Relaxed structures: Fm-3m Mg2Si(110) on Immm Rb2PtS2(011)

4 cells of Mg2Si(110) on 5 of Rb2PtS2(011), with [001] along [11-1]; the film is strained by +2.7% and −4.4% in the plane and +0.7% along its normal. The learned potential PET-MAD placed the film on the substrate, for up to three pairs of terminations. DFT then relaxed up to 6 Å on each side of the interface, with the rest of the substrate held and the rest of the film rigid, and the same atoms of each slab alone.

The interface (80 Mg, 20 Pt, 40 Rb, 40 S and 40 Si atoms), relaxed in r2SCAN+rVV10:
220
Lattice="1.8208 6.0955 0 -16.3867 6.0955 0 0 0 57.6" pbc="T T F"
Rb -3.644 1.667 6.827
Rb -0.003 1.667 6.827
Rb -12.748 7.762 6.827
Rb -9.107 7.762 6.827
Rb -5.465 7.762 6.827
S -9.109 4.385 7.333
S -5.467 4.385 7.333
S -1.826 4.385 7.333
S -14.571 10.48 7.333
S -10.93 10.48 7.333
Pt -10.931 5.28 8.565
Pt -7.289 5.28 8.565
Pt -3.648 5.28 8.565
Pt -0.006 5.28 8.565
Pt -12.751 11.375 8.565
S -0.006 0.124 9.772
S -12.751 6.22 9.772
S -9.11 6.22 9.772
S -5.468 6.22 9.772
S -1.827 6.22 9.772
Rb -5.466 2.886 10.391
Rb -1.824 2.886 10.391
Rb -14.57 8.981 10.391
Rb -10.928 8.981 10.391
Rb -7.287 8.981 10.391
Rb -14.566 5.963 12.593
Rb -10.925 5.963 12.593
Rb -7.283 5.963 12.593
Rb -3.642 5.963 12.593
Rb 0 5.963 12.593
S -3.642 2.629 13.165
S 0 2.629 13.165
S -12.745 8.725 13.165
S -9.104 8.725 13.165
S -5.462 8.725 13.165
Pt -9.104 3.538 14.391
Pt -5.462 3.538 14.391
Pt -1.821 3.538 14.391
Pt -14.566 9.634 14.391
Pt -10.925 9.634 14.391
S -10.925 4.448 15.617
S -7.283 4.448 15.617
S -3.642 4.448 15.617
S 0 4.448 15.617
S -12.745 10.543 15.617
Rb 0 1.114 16.189
Rb -12.745 7.21 16.189
Rb -9.104 7.21 16.189
Rb -5.462 7.21 16.189
Rb -1.821 7.21 16.189
Rb -9.104 4.194 18.426
Rb -5.462 4.194 18.426
Rb -1.821 4.194 18.426
Rb -14.566 10.289 18.426
Rb -10.925 10.289 18.426
S -1.821 0.86 18.998
S -14.566 6.955 18.998
S -10.925 6.955 18.998
S -7.283 6.955 18.998
S -3.642 6.955 18.998
Pt -3.642 1.769 20.224
Pt 0 1.769 20.224
Pt -12.745 7.865 20.224
Pt -9.104 7.865 20.224
Pt -5.462 7.865 20.224
S -5.462 2.679 21.45
S -1.821 2.679 21.45
S -14.566 8.774 21.45
S -10.925 8.774 21.45
S -7.283 8.774 21.45
Rb -14.566 5.441 22.022
Rb -10.925 5.441 22.022
Rb -7.283 5.441 22.022
Rb -3.642 5.441 22.022
Rb 0 5.441 22.022
Rb -0.032 2.305 24.228
Rb -12.755 8.346 24.239
Rb -9.105 8.527 24.192
Rb -3.678 2.416 24.274
Rb -5.473 8.558 24.253
S -9.095 5.167 24.616
S -12.909 5.048 24.799
S -5.359 5.274 24.757
S -1.806 5.309 24.985
S -14.671 11.252 25.015
Pt -10.968 5.896 25.914
Pt -7.319 6.081 25.887
Pt -3.675 6.105 26.224
Pt -14.594 5.751 26.319
Pt -0.025 5.911 26.442
S -9.155 6.895 27.042
S -5.638 7.064 27.26
Rb -1.817 3.209 27.508
S -12.636 6.41 27.506
Rb -14.646 9.071 27.502
Rb -5.516 3.559 27.59
S -1.918 6.691 27.742
Rb -11.114 9.24 27.663
S 0.051 0.189 27.913
Rb -9.362 3.754 27.861
Mg -6.396 6.94 29.779
Mg -2.352 5.818 30.232
Mg -11.762 6.056 30.201
Mg -15.731 7.465 30.441
Si -9.045 6.598 30.466
Si -0.816 3.597 30.591
Si -4.886 4.963 30.588
Si -13.192 8.328 30.568
Mg -14.746 10.473 30.647
Mg -3.287 2.942 30.832
Mg -7.413 4.516 30.949
Mg -10.67 8.644 31.011
Mg -4.571 6.588 32.69
Mg -13.573 6.775 32.733
Si -2 7.34 32.737
Mg -8.466 8.031 32.743
Si -10.211 10.553 32.692
Mg -1.244 2.087 32.826
Mg -9.542 5.15 32.799
Mg -0.458 5.107 32.784
Si -6.063 8.897 32.8
Mg -12.761 9.789 32.84
Si -14.289 12.044 32.753
Mg -5.356 3.536 32.887
Mg -3.368 2.836 35.048
Mg -7.485 4.38 35.033
Mg -11.593 5.917 35.031
Mg -2.429 5.891 35.03
Mg -15.654 7.436 35.046
Mg -10.58 8.955 34.984
Mg -14.724 10.488 35.043
Si -0.851 3.612 35.071
Si -4.944 5.128 35.064
Si -9.046 6.663 35.057
Mg -6.491 7.413 35.052
Si -13.13 8.206 35.059
Mg -1.279 2.097 37.288
Mg -5.376 3.621 37.288
Mg -9.473 5.145 37.288
Mg -0.419 5.131 37.288
Mg -13.569 6.669 37.288
Mg -4.516 6.655 37.288
Si -1.986 7.423 37.288
Mg -8.612 8.179 37.288
Si -6.083 8.947 37.288
Mg -12.709 9.703 37.288
Si -10.18 10.471 37.288
Si -14.277 11.995 37.288
Mg -3.378 2.845 39.538
Si -0.849 3.614 39.538
Mg -7.474 4.369 39.538
Si -4.945 5.138 39.538
Mg -11.571 5.893 39.538
Mg -2.417 5.907 39.538
Si -9.042 6.662 39.538
Mg -15.668 7.417 39.538
Mg -6.514 7.431 39.538
Si -13.139 8.185 39.538
Mg -10.611 8.955 39.538
Mg -14.707 10.479 39.538
Mg -1.279 2.097 41.789
Mg -5.376 3.621 41.789
Mg -9.473 5.145 41.789
Mg -0.419 5.131 41.788
Mg -13.569 6.669 41.789
Mg -4.516 6.655 41.788
Si -1.986 7.423 41.789
Mg -8.612 8.179 41.788
Si -6.083 8.947 41.789
Mg -12.709 9.703 41.788
Si -10.18 10.471 41.789
Si -14.277 11.995 41.789
Mg -3.378 2.845 44.039
Si -0.849 3.614 44.039
Mg -7.474 4.369 44.039
Si -4.945 5.138 44.039
Mg -11.571 5.893 44.039
Mg -2.417 5.907 44.039
Si -9.042 6.662 44.039
Mg -15.668 7.417 44.039
Mg -6.514 7.431 44.039
Si -13.139 8.185 44.039
Mg -10.611 8.955 44.039
Mg -14.707 10.479 44.039
Mg -1.279 2.097 46.29
Mg -5.376 3.621 46.29
Mg -9.473 5.145 46.29
Mg -0.419 5.131 46.29
Mg -13.569 6.669 46.29
Mg -4.516 6.655 46.29
Si -1.986 7.423 46.29
Mg -8.612 8.179 46.29
Si -6.083 8.947 46.29
Mg -12.709 9.703 46.29
Si -10.18 10.471 46.29
Si -14.277 11.995 46.29
Mg -3.376 2.815 48.549
Mg -7.473 4.339 48.549
Mg -11.569 5.863 48.549
Mg -2.419 5.935 48.549
Mg -15.666 7.387 48.549
Mg -6.515 7.459 48.549
Mg -10.612 8.983 48.549
Mg -14.709 10.507 48.549
Si -0.849 3.615 48.58
Si -4.945 5.139 48.58
Si -9.042 6.663 48.58
Si -13.139 8.187 48.58
Mg -1.285 1.955 50.695
Mg -5.381 3.479 50.695
Mg -9.478 5.003 50.695
Mg -0.418 5.262 50.699
Mg -13.575 6.527 50.695
Mg -4.515 6.786 50.699
Mg -8.611 8.31 50.699
Mg -12.708 9.834 50.699
Si -1.989 7.42 50.804
Si -6.086 8.944 50.804
Si -10.183 10.468 50.804
Si -14.279 11.992 50.804

The strained slab of Fm-3m Mg2Si(110) alone (80 Mg and 40 Si atoms), relaxed in r2SCAN+rVV10:
120
Lattice="1.8208 6.0955 0 -16.3867 6.0955 0 0 0 33.6" pbc="T T F"
Si -0.855 3.611 6.671
Si -4.952 5.135 6.671
Si -9.049 6.658 6.672
Si -13.145 8.182 6.671
Mg -3.383 2.978 6.776
Mg -7.48 4.501 6.779
Mg -2.427 5.763 6.782
Mg -11.576 6.026 6.778
Mg -6.525 7.288 6.78
Mg -15.673 7.55 6.778
Mg -10.62 8.811 6.78
Mg -14.717 10.335 6.78
Mg -1.287 2.128 8.928
Mg -5.383 3.652 8.928
Mg -0.422 5.096 8.929
Mg -9.48 5.175 8.928
Mg -4.519 6.621 8.928
Mg -13.577 6.699 8.928
Si -1.993 7.422 8.892
Mg -8.615 8.143 8.928
Si -6.09 8.946 8.892
Mg -12.712 9.667 8.928
Si -10.187 10.47 8.892
Si -14.283 11.993 8.892
Mg -3.386 2.853 11.171
Si -0.854 3.612 11.205
Mg -7.483 4.377 11.171
Si -4.951 5.136 11.206
Mg -11.58 5.901 11.172
Mg -2.421 5.895 11.171
Si -9.048 6.66 11.205
Mg -15.676 7.425 11.171
Mg -6.517 7.419 11.171
Si -13.145 8.183 11.205
Mg -10.614 8.943 11.171
Mg -14.711 10.467 11.171
Mg -1.286 2.096 13.413
Mg -5.383 3.619 13.413
Mg -9.48 5.143 13.413
Mg -0.426 5.13 13.412
Mg -13.576 6.667 13.413
Mg -4.523 6.654 13.412
Si -1.994 7.422 13.413
Mg -8.62 8.177 13.412
Si -6.09 8.946 13.413
Mg -12.716 9.701 13.412
Si -10.187 10.47 13.413
Si -14.284 11.993 13.413
Mg -3.385 2.844 15.663
Si -0.856 3.612 15.663
Mg -7.482 4.368 15.663
Si -4.952 5.136 15.663
Mg -11.578 5.891 15.663
Mg -2.424 5.905 15.663
Si -9.049 6.66 15.663
Mg -15.675 7.415 15.663
Mg -6.521 7.429 15.663
Si -13.146 8.184 15.663
Mg -10.618 8.953 15.663
Mg -14.714 10.477 15.663
Mg -1.286 2.096 17.914
Mg -5.383 3.619 17.914
Mg -9.48 5.143 17.914
Mg -0.426 5.13 17.913
Mg -13.576 6.667 17.914
Mg -4.523 6.654 17.913
Si -1.994 7.422 17.914
Mg -8.62 8.177 17.913
Si -6.09 8.946 17.914
Mg -12.716 9.701 17.913
Si -10.187 10.47 17.914
Si -14.284 11.993 17.914
Mg -3.385 2.844 20.164
Si -0.856 3.612 20.164
Mg -7.482 4.368 20.164
Si -4.952 5.136 20.164
Mg -11.578 5.891 20.164
Mg -2.424 5.905 20.164
Si -9.049 6.66 20.164
Mg -15.675 7.415 20.164
Mg -6.521 7.429 20.164
Si -13.146 8.184 20.164
Mg -10.618 8.953 20.164
Mg -14.714 10.477 20.164
Mg -1.286 2.096 22.415
Mg -5.383 3.619 22.415
Mg -9.48 5.143 22.415
Mg -0.426 5.13 22.415
Mg -13.576 6.667 22.415
Mg -4.523 6.654 22.415
Si -1.994 7.422 22.415
Mg -8.62 8.177 22.415
Si -6.09 8.946 22.415
Mg -12.716 9.701 22.415
Si -10.187 10.47 22.415
Si -14.284 11.993 22.415
Mg -3.383 2.813 24.674
Si -0.856 3.614 24.705
Mg -7.48 4.337 24.674
Si -4.953 5.137 24.705
Mg -11.577 5.861 24.674
Mg -2.426 5.933 24.674
Si -9.049 6.661 24.705
Mg -15.673 7.385 24.674
Mg -6.523 7.457 24.674
Si -13.146 8.185 24.705
Mg -10.619 8.981 24.674
Mg -14.716 10.505 24.674
Mg -1.292 1.954 26.82
Mg -5.389 3.478 26.82
Mg -9.485 5.002 26.82
Mg -0.425 5.261 26.824
Mg -13.582 6.525 26.82
Mg -4.522 6.785 26.824
Mg -8.619 8.308 26.824
Mg -12.715 9.832 26.824
Si -1.997 7.418 26.929
Si -6.093 8.942 26.929
Si -10.19 10.466 26.929
Si -14.287 11.99 26.929
